Relaxed structures from a DFT study of SiH2N(CH3)2 adsorbed on Ni/Si-terminated NiSi(010) (axes b < a < c)

They can include metastable forms and reference structures, such as a clean host or a free molecule. Learned potentials proposed many of the starting structures, and made any amorphous part.

A slab (C2H8NNi40Si41), relaxed in rev-vdW-DF2 with the first 32 atoms held:
92
Lattice="11.2008 0 0 -5.6004 10.3126 0 0 0 22.5" pbc="T T F"
Ni 1.742 0.04 6
Ni 7.342 0.04 6
Si -0.473 0.931 6
Si 5.128 0.931 6
Ni 1.058 2.618 6
Ni 6.659 2.618 6
Si 3.273 3.509 6
Si 8.873 3.509 6
Ni 1.742 5.196 6
Ni 7.343 5.196 6
Si -0.473 6.087 6
Si 5.128 6.087 6
Ni 1.058 7.774 6
Ni 6.659 7.774 6
Si -2.328 8.666 6
Si 3.273 8.666 6
Si 2.328 1.647 7.682
Si 7.928 1.647 7.682
Ni -1.058 2.538 7.682
Ni 4.542 2.538 7.682
Si 0.473 4.225 7.682
Si 6.073 4.225 7.682
Ni -1.742 5.117 7.682
Ni 3.858 5.117 7.682
Si -3.273 6.803 7.682
Si 2.328 6.803 7.682
Ni -1.058 7.695 7.682
Ni 4.542 7.695 7.682
Si 0.473 9.382 7.682
Si 6.073 9.382 7.682
Ni -1.742 10.273 7.682
Ni 3.858 10.273 7.682
Si 5.154 0.952 9.313
Si 3.25 3.505 9.328
Ni 1.756 5.201 9.342
Si -0.422 6.077 9.332
Si -2.372 8.682 9.306
Ni 1.721 0.061 9.351
Ni 7.376 0.051 9.366
Si -0.494 0.931 9.38
Ni 1.044 2.636 9.364
Ni 6.671 2.635 9.353
Si 8.873 3.502 9.354
Ni 7.334 5.197 9.383
Si 5.126 6.103 9.351
Ni 1.089 7.786 9.391
Ni 6.636 7.79 9.367
Si 3.302 8.672 9.383
Ni -1.077 7.706 10.91
Si 7.958 1.645 11.043
Si 2.322 1.656 11.022
Ni 4.518 2.528 10.979
Ni -1.7 5.101 10.981
Ni 3.863 5.083 10.984
Si -3.206 6.807 10.989
Si 0.404 9.44 10.962
Ni -1.745 10.299 10.95
Ni -1.054 2.546 11.057
Si 0.52 4.247 11.1
Si 6.033 4.212 11.052
Si 2.353 6.749 11.069
Ni 4.522 7.696 11.108
Si 6.072 9.378 11.059
Ni 3.898 10.27 11.145
Ni 0.946 7.838 12.406
Ni 7.274 0.073 12.537
Ni 7.392 5.23 12.498
Ni 6.764 7.813 12.532
Ni 1.799 0.067 12.565
Ni 6.643 2.629 12.562
Ni 1.097 2.66 12.604
Si -0.444 6.087 12.625
Si 5.28 6.079 12.644
Si -0.333 0.941 12.701
Si 5.139 0.898 12.676
Si 3.239 3.402 12.697
Si 8.79 3.479 12.676
Si 3.085 8.616 12.697
Si -2.303 8.654 12.65
Ni 1.805 5.249 12.795
Si 3.559 6.012 14.236
H 1.951 5.639 14.345
N 3.434 7.911 14.509
H 5.549 8.218 14.496
H 1.354 7.852 14.982
C 4.679 8.431 15.141
H 4.601 9.522 15.267
C 2.286 8.252 15.404
H 2.193 9.346 15.485
H 3.891 5.552 15.628
H 4.831 7.952 16.121
H 2.463 7.819 16.401

A slab (C2H8NNi40Si41), relaxed in rev-vdW-DF2 with the first 32 atoms held:
92
Lattice="11.2008 0 0 -5.6004 10.3126 0 0 0 22.5" pbc="T T F"
Ni 1.742 0.04 6
Ni 7.342 0.04 6
Si -0.473 0.931 6
Si 5.128 0.931 6
Ni 1.058 2.618 6
Ni 6.659 2.618 6
Si 3.273 3.509 6
Si 8.873 3.509 6
Ni 1.742 5.196 6
Ni 7.343 5.196 6
Si -0.473 6.087 6
Si 5.128 6.087 6
Ni 1.058 7.774 6
Ni 6.659 7.774 6
Si -2.328 8.666 6
Si 3.273 8.666 6
Si 2.328 1.647 7.682
Si 7.928 1.647 7.682
Ni -1.058 2.538 7.682
Ni 4.542 2.538 7.682
Si 0.473 4.225 7.682
Si 6.073 4.225 7.682
Ni -1.742 5.117 7.682
Ni 3.858 5.117 7.682
Si -3.273 6.803 7.682
Si 2.328 6.803 7.682
Ni -1.058 7.695 7.682
Ni 4.542 7.695 7.682
Si 0.473 9.382 7.682
Si 6.073 9.382 7.682
Ni -1.742 10.273 7.682
Ni 3.858 10.273 7.682
Si 5.157 0.934 9.312
Ni 1.039 2.629 9.34
Ni 6.657 2.63 9.329
Si 3.252 3.531 9.339
Si 8.859 3.521 9.348
Si -0.447 6.094 9.345
Ni 6.642 7.783 9.347
Si -2.364 8.669 9.33
Ni 1.73 0.049 9.351
Ni 7.367 0.04 9.355
Si -0.478 0.922 9.358
Ni 1.749 5.215 9.381
Ni 7.331 5.219 9.402
Si 5.115 6.094 9.367
Ni 1.088 7.79 9.399
Si 3.296 8.658 9.369
Si 2.312 1.644 11.008
Si 7.928 1.633 11.027
Ni -1.09 2.518 11.018
Ni 4.508 2.521 10.967
Si 0.426 4.197 11.022
Si 6.043 4.171 11.013
Ni -1.733 5.138 11.016
Ni -1.06 7.723 10.969
Si 0.441 9.433 11.012
Si 6.071 9.363 11.047
Ni -1.735 10.3 10.956
Ni 3.882 5.114 11.092
Si 2.384 6.822 11.086
Si -3.257 6.866 11.061
Ni 4.549 7.671 11.089
Ni 3.876 10.261 11.059
Ni 1.714 5.197 12.519
Ni 7.358 5.21 12.475
Ni 1.052 7.865 12.526
Ni 1.757 0.085 12.555
Ni 7.269 0.117 12.585
Ni 1.034 2.626 12.566
Ni 6.641 2.64 12.571
Si 3.169 3.428 12.627
Si -0.379 6.105 12.613
Si -2.321 8.706 12.634
Si -0.418 0.89 12.71
Si 5.123 0.931 12.691
Si 8.787 3.471 12.655
Si 5.259 6.001 12.698
Ni 6.683 7.844 12.733
Si 3.208 8.774 12.764
H 6.598 8.092 14.286
Si 4.93 8.188 14.295
H 2.557 6.349 14.37
N 4.683 6.326 14.564
C 3.329 5.992 15.071
H 3.229 4.905 15.199
H 6.7 5.98 15.18
H 5.564 4.646 15.527
C 5.681 5.74 15.509
H 4.878 8.696 15.714
H 3.174 6.491 16.043
H 5.508 6.148 16.517

A slab (C2H8NNi40Si41), relaxed in rev-vdW-DF2 with the first 32 atoms held:
92
Lattice="11.2008 0 0 -5.6004 10.3126 0 0 0 22.5" pbc="T T F"
Ni 1.742 0.04 6
Ni 7.342 0.04 6
Si -0.473 0.931 6
Si 5.128 0.931 6
Ni 1.058 2.618 6
Ni 6.659 2.618 6
Si 3.273 3.509 6
Si 8.873 3.509 6
Ni 1.742 5.196 6
Ni 7.343 5.196 6
Si -0.473 6.087 6
Si 5.128 6.087 6
Ni 1.058 7.774 6
Ni 6.659 7.774 6
Si -2.328 8.666 6
Si 3.273 8.666 6
Si 2.328 1.647 7.682
Si 7.928 1.647 7.682
Ni -1.058 2.538 7.682
Ni 4.542 2.538 7.682
Si 0.473 4.225 7.682
Si 6.073 4.225 7.682
Ni -1.742 5.117 7.682
Ni 3.858 5.117 7.682
Si -3.273 6.803 7.682
Si 2.328 6.803 7.682
Ni -1.058 7.695 7.682
Ni 4.542 7.695 7.682
Si 0.473 9.382 7.682
Si 6.073 9.382 7.682
Ni -1.742 10.273 7.682
Ni 3.858 10.273 7.682
Si -0.448 0.951 9.32
Ni 1.068 2.636 9.339
Si 8.849 3.514 9.329
Ni 7.344 5.207 9.346
Si 5.144 6.075 9.348
Si 3.231 8.662 9.326
Ni 1.765 0.047 9.371
Ni 7.332 0.05 9.354
Si 5.114 0.93 9.365
Ni 6.637 2.626 9.365
Si 3.282 3.519 9.362
Ni 1.747 5.216 9.375
Si -0.47 6.113 9.353
Ni 1.045 7.787 9.353
Ni 6.679 7.781 9.389
Si -2.306 8.674 9.374
Ni 3.848 10.291 10.937
Si 2.35 1.653 11.03
Si 7.923 1.653 11.034
Ni -1.091 2.547 10.991
Si 0.474 4.186 11.015
Si 6.058 4.218 11.035
Ni -1.726 5.11 10.996
Ni 3.872 5.122 11.049
Ni 4.523 7.684 10.955
Si 0.487 9.358 11.041
Si 5.994 9.406 10.979
Ni 4.521 2.534 11.066
Si -3.25 6.781 11.061
Si 2.325 6.851 11.088
Ni -1.076 7.711 11.111
Ni -1.705 10.271 11.101
Ni 1.633 0.1 12.5
Ni 1.76 5.215 12.548
Si -0.318 6.037 12.544
Ni 6.611 7.834 12.497
Ni 7.405 0.034 12.569
Ni 1.036 2.626 12.563
Ni 6.679 2.654 12.578
Ni 7.332 5.214 12.577
Si -0.496 0.92 12.668
Si 5.233 0.932 12.743
Si 3.177 3.466 12.704
Si 8.815 3.485 12.68
Si 5.202 6.077 12.675
Si -2.482 8.717 12.694
Si 3.328 8.658 12.665
Ni 1.096 7.854 12.816
Si 0.075 9.398 14.218
H 0.727 7.835 14.366
N -1.731 8.8 14.501
H -1.3 6.717 14.733
H 3.2 0.499 14.772
C -1.858 7.516 15.244
H -2.918 7.222 15.288
H -3.54 9.551 15.344
C -2.48 9.837 15.275
H 0.444 9.812 15.611
H -1.459 7.636 16.264
H -2.049 9.917 16.285

A slab (C2H8NNi40Si41), relaxed in rev-vdW-DF2 with the first 32 atoms held:
92
Lattice="11.2008 0 0 -5.6004 10.3126 0 0 0 22.5" pbc="T T F"
Ni 1.742 0.04 6
Ni 7.342 0.04 6
Si -0.473 0.931 6
Si 5.128 0.931 6
Ni 1.058 2.618 6
Ni 6.659 2.618 6
Si 3.273 3.509 6
Si 8.873 3.509 6
Ni 1.742 5.196 6
Ni 7.343 5.196 6
Si -0.473 6.087 6
Si 5.128 6.087 6
Ni 1.058 7.774 6
Ni 6.659 7.774 6
Si -2.328 8.666 6
Si 3.273 8.666 6
Si 2.328 1.647 7.682
Si 7.928 1.647 7.682
Ni -1.058 2.538 7.682
Ni 4.542 2.538 7.682
Si 0.473 4.225 7.682
Si 6.073 4.225 7.682
Ni -1.742 5.117 7.682
Ni 3.858 5.117 7.682
Si -3.273 6.803 7.682
Si 2.328 6.803 7.682
Ni -1.058 7.695 7.682
Ni 4.542 7.695 7.682
Si 0.473 9.382 7.682
Si 6.073 9.382 7.682
Ni -1.742 10.273 7.682
Ni 3.858 10.273 7.682
Si -0.447 0.95 9.314
Ni 1.066 2.629 9.341
Ni 6.639 2.623 9.34
Si 3.259 3.519 9.341
Si 8.857 3.518 9.339
Si 5.157 6.09 9.337
Ni 1.035 7.788 9.347
Si 3.224 8.67 9.32
Ni 1.773 0.041 9.367
Ni 7.322 0.051 9.366
Si 5.114 0.907 9.378
Ni 1.733 5.216 9.385
Ni 7.356 5.209 9.36
Si -0.478 6.102 9.356
Ni 6.688 7.788 9.395
Si -2.29 8.672 9.386
Ni 4.512 7.707 10.943
Ni 3.85 10.306 10.937
Si 2.35 1.624 11.037
Si 7.929 1.678 11.015
Ni -1.087 2.537 10.994
Ni 4.527 2.533 11.008
Si 0.463 4.186 11.024
Si 6.044 4.215 11.011
Ni -1.718 5.11 11.04
Ni 3.866 5.126 10.996
Si 6.001 9.431 10.977
Si -3.231 6.793 11.065
Si 2.329 6.851 11.059
Ni -1.059 7.689 11.125
Si 0.517 9.32 11.095
Ni -1.695 10.251 11.155
Ni 1.649 0.08 12.546
Ni 1.779 5.212 12.501
Ni 7.318 5.215 12.545
Ni 6.572 7.835 12.456
Ni 7.422 0.096 12.561
Si 5.299 0.97 12.617
Ni 1.043 2.617 12.557
Ni 6.689 2.695 12.583
Si -0.343 5.99 12.648
Si 5.187 6.063 12.623
Si -0.487 0.904 12.691
Si 3.189 3.463 12.653
Si 8.821 3.493 12.677
Si -2.505 8.661 12.715
Si 3.332 8.697 12.655
Ni 1.164 7.825 12.773
H 0.72 8.394 14.277
Si -0.374 7.249 14.524
N -1.917 8.288 14.6
H -3.104 6.519 14.799
H -0.901 10.138 14.926
H -3.936 8.035 15.247
C -2.979 7.492 15.295
H -2.653 10.165 15.287
C -1.732 9.563 15.356
H -0.151 6.846 15.948
H -2.686 7.339 16.346
H -1.517 9.335 16.412

A slab (C2H8NNi40Si41), relaxed in rev-vdW-DF2 with the first 32 atoms held:
92
Lattice="11.2008 0 0 -5.6004 10.3126 0 0 0 22.5" pbc="T T F"
Ni 1.742 0.04 6
Ni 7.342 0.04 6
Si -0.473 0.931 6
Si 5.128 0.931 6
Ni 1.058 2.618 6
Ni 6.659 2.618 6
Si 3.273 3.509 6
Si 8.873 3.509 6
Ni 1.742 5.196 6
Ni 7.343 5.196 6
Si -0.473 6.087 6
Si 5.128 6.087 6
Ni 1.058 7.774 6
Ni 6.659 7.774 6
Si -2.328 8.666 6
Si 3.273 8.666 6
Si 2.328 1.647 7.682
Si 7.928 1.647 7.682
Ni -1.058 2.538 7.682
Ni 4.542 2.538 7.682
Si 0.473 4.225 7.682
Si 6.073 4.225 7.682
Ni -1.742 5.117 7.682
Ni 3.858 5.117 7.682
Si -3.273 6.803 7.682
Si 2.328 6.803 7.682
Ni -1.058 7.695 7.682
Ni 4.542 7.695 7.682
Si 0.473 9.382 7.682
Si 6.073 9.382 7.682
Ni -1.742 10.273 7.682
Ni 3.858 10.273 7.682
Ni 1.739 0.043 9.348
Ni 7.38 0.048 9.338
Si 5.191 0.962 9.266
Ni 6.65 2.654 9.329
Si 8.824 3.571 9.291
Si -2.36 8.63 9.328
Si -0.453 0.893 9.351
Ni 1.074 2.606 9.409
Si 3.255 3.485 9.366
Ni 1.753 5.197 9.359
Ni 7.314 5.23 9.397
Si -0.481 6.121 9.376
Si 5.112 6.094 9.364
Ni 1.081 7.782 9.404
Ni 6.643 7.789 9.379
Si 3.288 8.677 9.354
Ni -1.091 2.567 10.834
Ni -1.69 10.278 10.807
Si 7.938 1.653 10.979
Si 6.03 4.135 11.045
Si 0.432 4.238 11.001
Si 0.441 9.43 10.981
Ni 4.461 2.471 11.051
Ni -1.728 5.131 11.057
Ni 3.876 5.094 11.069
Si -3.242 6.841 11.075
Si 2.384 6.788 11.053
Ni -1.116 7.749 11.069
Ni 4.531 7.716 11.057
Si 6.061 9.436 11.075
Ni 3.886 10.274 11.092
Si 2.172 1.294 11.276
Ni 7.311 0.107 12.524
Ni 0.95 2.626 12.521
Ni 6.634 2.564 12.545
Ni 7.393 5.146 12.511
Ni 1.718 5.216 12.545
Si 5.368 6.071 12.532
Ni 1.056 7.853 12.475
Si 3.074 3.421 12.558
Si -0.365 6.121 12.619
Ni 6.694 7.871 12.642
Si -2.507 9.124 12.623
Si 5.113 0.811 12.704
Si 8.801 3.366 12.69
Si 3.161 8.695 12.697
Si 10.268 1.337 12.789
Ni 1 0.067 13.105
N 3.907 8.592 14.544
Si 5.803 8.665 14.496
H 3.905 6.446 14.585
H -5.104 10.244 14.732
H 9.244 0.345 15.038
H 2.386 7.213 15.118
C 3.484 7.291 15.152
H 2.22 9.621 15.35
C 3.32 9.672 15.397
H 6.117 8.195 15.886
H 3.838 7.238 16.192
H 3.651 9.529 16.438
